Relaxed crystal structures

Ta3Mo3C (P4/nmm), relaxed in r2SCAN:
{"group": "P4/nmm", "origin": 2, "cell": {"a": 3.2, "c": 20.815}, "sites": [["Ta", "2c", 0.25, 0.25, 0.0411], ["Ta", "2c", 0.25, 0.25, 0.3719], ["Ta", "2c", 0.25, 0.25, 0.7316], ["Mo", "2c", 0.25, 0.25, 0.1941], ["Mo", "2c", 0.25, 0.25, 0.5327], ["Mo", "2c", 0.25, 0.25, 0.8805], ["C", "2c", 0.25, 0.25, 0.6313]]}

Ta3Mo3C (P4/mmm), relaxed in r2SCAN:
{"group": "P4/mmm", "cell": {"a": 3.198, "c": 10.425}, "sites": [["Ta", "1a", 0, 0, 0], ["C", "1c", 0.5, 0.5, 0], ["Ta", "2h", 0.5, 0.5, 0.2019], ["Mo", "2g", 0, 0, 0.3494], ["Mo", "1d", 0.5, 0.5, 0.5]]}

Ta3Mo3C (Fd-3m), relaxed in r2SCAN:
{"group": "Fd-3m", "origin": 2, "cell": {"a": 11.977}, "sites": [["Ta", "48f", 0.3111, 0.125, 0.125], ["Mo", "32e", 0.2908, 0.2908, 0.2908], ["Mo", "16d", 0.5, 0.5, 0.5], ["C", "16c", 0, 0, 0]]}

Ta3Mo3C (P4mm), no spin, relaxed in r2SCAN:
{"group": "P4mm", "cell": {"a": 3.201, "c": 10.436}, "sites": [["Ta", "1a", 0, 0, 0], ["C", "1b", 0.5, 0.5, -0.0141], ["Mo", "1b", 0.5, 0.5, 0.1839], ["Ta", "1a", 0, 0, 0.33], ["Mo", "1b", 0.5, 0.5, 0.4911], ["Mo", "1a", 0, 0, 0.6384], ["Ta", "1b", 0.5, 0.5, 0.7881]]}

Ta3Mo3C (P4/mmm), relaxed in r2SCAN:
{"group": "P4/mmm", "cell": {"a": 3.185, "c": 113.321}, "sites": [["Ta", "1a", 0, 0, 0], ["C", "1c", 0.5, 0.5, 0], ["Ta", "2h", 0.5, 0.5, 0.0199], ["C", "2g", 0, 0, 0.0195], ["Ta", "2g", 0, 0, 0.0391], ["C", "2h", 0.5, 0.5, 0.0394], ["Ta", "2h", 0.5, 0.5, 0.0588], ["C", "2g", 0, 0, 0.0589], ["Ta", "2g", 0, 0, 0.079], ["C", "2h", 0.5, 0.5, 0.0785], ["Ta", "2h", 0.5, 0.5, 0.0978], ["C", "2g", 0, 0, 0.098], ["Ta", "2g", 0, 0, 0.1168], ["Mo", "2h", 0.5, 0.5, 0.1308], ["Mo", "2g", 0, 0, 0.1442], ["Ta", "2h", 0.5, 0.5, 0.1591], ["Mo", "2g", 0, 0, 0.1732], ["Ta", "2h", 0.5, 0.5, 0.1873], ["Mo", "2g", 0, 0, 0.2021], ["Mo", "2h", 0.5, 0.5, 0.2154], ["Ta", "2g", 0, 0, 0.2302], ["Mo", "2h", 0.5, 0.5, 0.2443], ["Ta", "2g", 0, 0, 0.2584], ["Mo", "2h", 0.5, 0.5, 0.2732], ["Mo", "2g", 0, 0, 0.2864], ["Ta", "2h", 0.5, 0.5, 0.3012], ["Mo", "2g", 0, 0, 0.3153], ["Ta", "2h", 0.5, 0.5, 0.3294], ["Mo", "2g", 0, 0, 0.3443], ["Mo", "2h", 0.5, 0.5, 0.3575], ["Ta", "2g", 0, 0, 0.3723], ["Mo", "2h", 0.5, 0.5, 0.3864], ["Ta", "2g", 0, 0, 0.4005], ["Mo", "2h", 0.5, 0.5, 0.4153], ["Mo", "2g", 0, 0, 0.4286], ["Ta", "2h", 0.5, 0.5, 0.4432], ["Mo", "2g", 0, 0, 0.4577], ["Mo", "2h", 0.5, 0.5, 0.4711], ["Ta", "2g", 0, 0, 0.4859], ["Mo", "1d", 0.5, 0.5, 0.5]]}

Ta3Mo3C (Cm), relaxed in r2SCAN:
{"group": "Cm", "cell": {"a": 115.046, "b": 3.175, "c": 6.354, "beta": 91.59}, "sites": [["Ta", "2a", 0, 0, 0], ["Ta", "2a", 0, 0, 0.4813], ["C", "2a", 0.5, 0, 0.2407], ["Ta", "2a", 0.519, 0, 0.2501], ["Ta", "2a", 0.5194, 0, 0.7503], ["C", "2a", 0.019, 0, -0.0011], ["C", "2a", 0.019, 0, 0.5014], ["Ta", "2a", 0.481, 0, 0.2312], ["Ta", "2a", 0.4806, 0, 0.731], ["C", "2a", 0.981, 0, 0.9799], ["C", "2a", 0.981, 0, 0.4824], ["Ta", "2a", 0.0384, 0, 0.0041], ["Ta", "2a", 0.0384, 0, 0.5156], ["C", "2a", 0.538, 0, 0.7596], ["Ta", "2a", 0.9617, 0, 0.9657], ["Ta", "2a", 0.9616, 0, 0.4772], ["C", "2a", 0.462, 0, 0.7217], ["Ta", "2a", 0.5576, 0, 0.2695], ["Ta", "2a", 0.5569, 0, 0.7691], ["C", "2a", 0.0572, 0, 0.0181], ["C", "2a", 0.0572, 0, 0.5202], ["Ta", "2a", 0.4423, 0, 0.2119], ["Ta", "2a", 0.4431, 0, 0.7124], ["C", "2a", 0.9428, 0, 0.9611], ["C", "2a", 0.9428, 0, 0.4633], ["Ta", "2a", 0.0757, 0, 0.0282], ["Ta", "2a", 0.0757, 0, 0.5286], ["Mo", "2a", 0.5893, 0, 0.2852], ["Mo", "2a", 0.5892, 0, 0.7852], ["Mo", "2a", 0.1027, 0, 0.0423], ["Mo", "2a", 0.1027, 0, 0.5417], ["Ta", "2a", 0.6171, 0, 0.2992], ["Ta", "2a", 0.6171, 0, 0.7992], ["Mo", "2a", 0.1313, 0, 0.0563], ["Mo", "2a", 0.1313, 0, 0.5564], ["Mo", "2a", 0.6446, 0, 0.313], ["Mo", "2a", 0.6446, 0, 0.813], ["Ta", "2a", 0.159, 0, 0.0703], ["Ta", "2a", 0.159, 0, 0.5702], ["Mo", "2a", 0.6734, 0, 0.3275], ["Mo", "2a", 0.6734, 0, 0.8275], ["Mo", "2a", 0.1866, 0, 0.0843], ["Mo", "2a", 0.1866, 0, 0.5841], ["Ta", "2a", 0.7011, 0, 0.3415], ["Ta", "2a", 0.7011, 0, 0.8415], ["Mo", "2a", 0.2151, 0, 0.0955], ["Mo", "2a", 0.2151, 0, 0.6016], ["Ta", "2a", 0.729, 0, 0.3555], ["Mo", "2a", 0.729, 0, 0.8555], ["Mo", "2a", 0.2429, 0, 0.1094], ["Mo", "2a", 0.2429, 0, 0.6155], ["Ta", "2a", 0.7568, 0, 0.3695], ["Ta", "2a", 0.7569, 0, 0.8695], ["Mo", "2a", 0.2714, 0, 0.1268], ["Mo", "2a", 0.2714, 0, 0.6266], ["Mo", "2a", 0.7846, 0, 0.3833], ["Mo", "2a", 0.7846, 0, 0.8833], ["Ta", "2a", 0.299, 0, 0.1406], ["Ta", "2a", 0.299, 0, 0.6405], ["Mo", "2a", 0.8134, 0, 0.3977], ["Mo", "2a", 0.8134, 0, 0.8977], ["Mo", "2a", 0.3266, 0, 0.1543], ["Mo", "2a", 0.3266, 0, 0.6543], ["Ta", "2a", 0.841, 0, 0.4115], ["Ta", "2a", 0.841, 0, 0.9116], ["Mo", "2a", 0.3553, 0, 0.1687], ["Mo", "2a", 0.3553, 0, 0.6687], ["Mo", "2a", 0.8687, 0, 0.4254], ["Mo", "2a", 0.8687, 0, 0.9253], ["Ta", "2a", 0.3829, 0, 0.1824], ["Ta", "2a", 0.3829, 0, 0.6824], ["Mo", "2a", 0.8973, 0, 0.4392], ["Mo", "2a", 0.8973, 0, 0.9399], ["Mo", "2a", 0.4107, 0, 0.1962], ["Mo", "2a", 0.4108, 0, 0.6963], ["Ta", "2a", 0.9243, 0, 0.4532], ["Ta", "2a", 0.9243, 0, 0.9529]]}

Ta4C3 (Cmmm), no spin, relaxed in r2SCAN:
{"group": "Cmmm", "cell": {"a": 6.214, "b": 8.883, "c": 3.126}, "sites": [["Ta", "4h", 0.2517, 0, 0.5], ["Ta", "4i", 0, 0.2544, 0], ["C", "2b", 0.5, 0, 0], ["C", "4f", 0.25, 0.25, 0.5]]}

Ta3Mo3C (P21/m), relaxed in r2SCAN:
{"group": "P2_1/m", "cell": {"a": 4.742, "b": 3.162, "c": 71.113, "beta": 89.21}, "sites": [["Ta", "2e", 0.2539, 0.25, 0.0062], ["Ta", "2e", 0.2505, 0.75, 0.0442], ["Ta", "2e", 0.7422, 0.25, 0.032], ["Ta", "2e", 0.248, 0.25, 0.0823], ["Ta", "2e", 0.7393, 0.75, 0.0702], ["Ta", "2e", 0.2489, 0.75, 0.1202], ["Ta", "2e", 0.7393, 0.25, 0.1085], ["Ta", "2e", 0.2635, 0.25, 0.1574], ["Ta", "2e", 0.7473, 0.75, 0.1476], ["Ta", "2e", 0.3257, 0.75, 0.1925], ["Ta", "2e", 0.8134, 0.25, 0.1882], ["C", "2e", -0.002, 0.75, 0.0191], ["C", "2e", -0.0055, 0.25, 0.0572], ["C", "2e", -0.0078, 0.75, 0.0954], ["C", "2e", -0.0068, 0.25, 0.1333], ["C", "2e", 0.0178, 0.75, 0.1708], ["Mo", "2e", 0.309, 0.25, 0.2225], ["Mo", "2e", 0.8104, 0.75, 0.2222], ["Mo", "2e", 0.3021, 0.75, 0.2522], ["Mo", "2e", 0.8014, 0.25, 0.2524], ["Ta", "2e", 0.2946, 0.25, 0.2834], ["Mo", "2e", 0.7947, 0.75, 0.2834], ["Mo", "2e", 0.2881, 0.75, 0.3149], ["Mo", "2e", 0.7882, 0.25, 0.3137], ["Mo", "2e", 0.2817, 0.25, 0.3453], ["Ta", "2e", 0.7818, 0.75, 0.3453], ["Mo", "2e", 0.2757, 0.75, 0.3756], ["Mo", "2e", 0.7754, 0.25, 0.3768], ["Ta", "2e", 0.2692, 0.25, 0.4072], ["Mo", "2e", 0.7692, 0.75, 0.4072], ["Mo", "2e", 0.2627, 0.75, 0.4387], ["Mo", "2e", 0.7629, 0.25, 0.4375], ["Mo", "2e", 0.2564, 0.25, 0.4691], ["Ta", "2e", 0.7564, 0.75, 0.469], ["Mo", "2e", 0.2501, 0.75, 0.4994]]}

Ta3Mo3C (P21/m), relaxed in r2SCAN:
{"group": "P2_1/m", "cell": {"a": 7.209, "b": 3.151, "c": 47.037, "beta": 92.77}, "sites": [["C", "2e", 0.1413, 0.25, 0.0195], ["Ta", "2e", 0.9358, 0.75, 0.026], ["Ta", "2e", 0.3469, 0.75, 0.0128], ["C", "2e", 0.4246, 0.75, 0.0583], ["Ta", "2e", 0.2196, 0.25, 0.0649], ["Ta", "2e", 0.6295, 0.25, 0.0516], ["C", "2e", 0.708, 0.25, 0.0966], ["Ta", "2e", 0.501, 0.75, 0.104], ["Ta", "2e", 0.9151, 0.75, 0.0905], ["C", "2e", 0.9918, 0.75, 0.1363], ["Ta", "2e", 0.7856, 0.25, 0.1417], ["Ta", "2e", 0.1977, 0.25, 0.1302], ["C", "2e", 0.2645, 0.25, 0.1753], ["Ta", "2e", 0.0628, 0.75, 0.1829], ["Ta", "2e", 0.4735, 0.75, 0.1696], ["Ta", "2e", 0.3584, 0.25, 0.2206], ["Mo", "2e", 0.7543, 0.25, 0.1972], ["Mo", "2e", 0.6688, 0.75, 0.2366], ["Mo", "2e", 0.9771, 0.25, 0.2508], ["Mo", "2e", 0.2676, 0.75, 0.2653], ["Ta", "2e", 0.5785, 0.25, 0.281], ["Mo", "2e", 0.8928, 0.75, 0.2955], ["Mo", "2e", 0.1897, 0.25, 0.3112], ["Mo", "2e", 0.4886, 0.75, 0.3266], ["Ta", "2e", 0.7994, 0.25, 0.3411], ["Mo", "2e", 0.1085, 0.75, 0.356], ["Mo", "2e", 0.4087, 0.25, 0.3714], ["Mo", "2e", 0.7089, 0.75, 0.3872], ["Ta", "2e", 0.0191, 0.25, 0.4016], ["Mo", "2e", 0.3283, 0.75, 0.4166], ["Mo", "2e", 0.6271, 0.25, 0.4316], ["Mo", "2e", 0.9277, 0.75, 0.4477], ["Ta", "2e", 0.2384, 0.25, 0.462], ["Mo", "2e", 0.5454, 0.75, 0.4778], ["Mo", "2e", 0.8471, 0.25, 0.4916]]}

Ta3Mo3C (P21/m), no spin, relaxed in r2SCAN:
{"group": "P2_1/m", "cell": {"a": 4.748, "b": 3.178, "c": 28.359, "beta": 87.9}, "sites": [["Ta", "2e", 0.2555, 0.25, 0.0125], ["Ta", "2e", 0.27, 0.75, 0.1062], ["Ta", "2e", 0.7557, 0.25, 0.0843], ["Ta", "2e", 0.3275, 0.25, 0.1945], ["Ta", "2e", 0.8167, 0.75, 0.1855], ["C", "2e", 1.0021, 0.75, 0.0471], ["C", "2e", 0.0239, 0.25, 0.141], ["Mo", "2e", 0.3013, 0.75, 0.2703], ["Mo", "2e", 0.8025, 0.25, 0.2695], ["Mo", "2e", 0.2845, 0.25, 0.3445], ["Mo", "2e", 0.7838, 0.75, 0.3453], ["Ta", "2e", 0.2667, 0.75, 0.4227], ["Mo", "2e", 0.7668, 0.25, 0.4225], ["Mo", "2e", 0.2497, 0.25, 0.5015]]}

Ta3Mo3C (P4/nmm), relaxed in r2SCAN:
{"group": "P4/nmm", "origin": 2, "cell": {"a": 3.185, "c": 41.35}, "sites": [["Ta", "2c", 0.25, 0.25, 0.0282], ["Ta", "2c", 0.25, 0.25, 0.132], ["Ta", "2c", 0.25, 0.25, 0.208], ["Ta", "2c", 0.25, 0.25, 0.4418], ["Ta", "2c", 0.25, 0.25, 0.6747], ["Ta", "2c", 0.25, 0.25, 0.9194], ["Mo", "2c", 0.25, 0.25, 0.2853], ["Mo", "2c", 0.25, 0.25, 0.365], ["Mo", "2c", 0.25, 0.25, 0.5185], ["Mo", "2c", 0.25, 0.25, 0.598], ["Mo", "2c", 0.25, 0.25, 0.7511], ["Mo", "2c", 0.25, 0.25, 0.8309], ["C", "2c", 0.25, 0.25, 0.0799], ["C", "2c", 0.25, 0.25, 0.973]]}

Ta3Mo3C (P4/nmm), no spin, relaxed in r2SCAN:
{"group": "P4/nmm", "origin": 2, "cell": {"a": 3.184, "c": 41.382}, "sites": [["Ta", "2c", 0.25, 0.25, 0.0282], ["Ta", "2c", 0.25, 0.25, 0.1316], ["Mo", "2c", 0.25, 0.25, 0.2068], ["Ta", "2c", 0.25, 0.25, 0.4418], ["Ta", "2c", 0.25, 0.25, 0.6751], ["Ta", "2c", 0.25, 0.25, 0.9194], ["Mo", "2c", 0.25, 0.25, 0.2861], ["Mo", "2c", 0.25, 0.25, 0.3653], ["Mo", "2c", 0.25, 0.25, 0.5184], ["Mo", "2c", 0.25, 0.25, 0.598], ["Ta", "2c", 0.25, 0.25, 0.7524], ["Mo", "2c", 0.25, 0.25, 0.8301], ["C", "2c", 0.25, 0.25, 0.0797], ["C", "2c", 0.25, 0.25, 0.973]]}
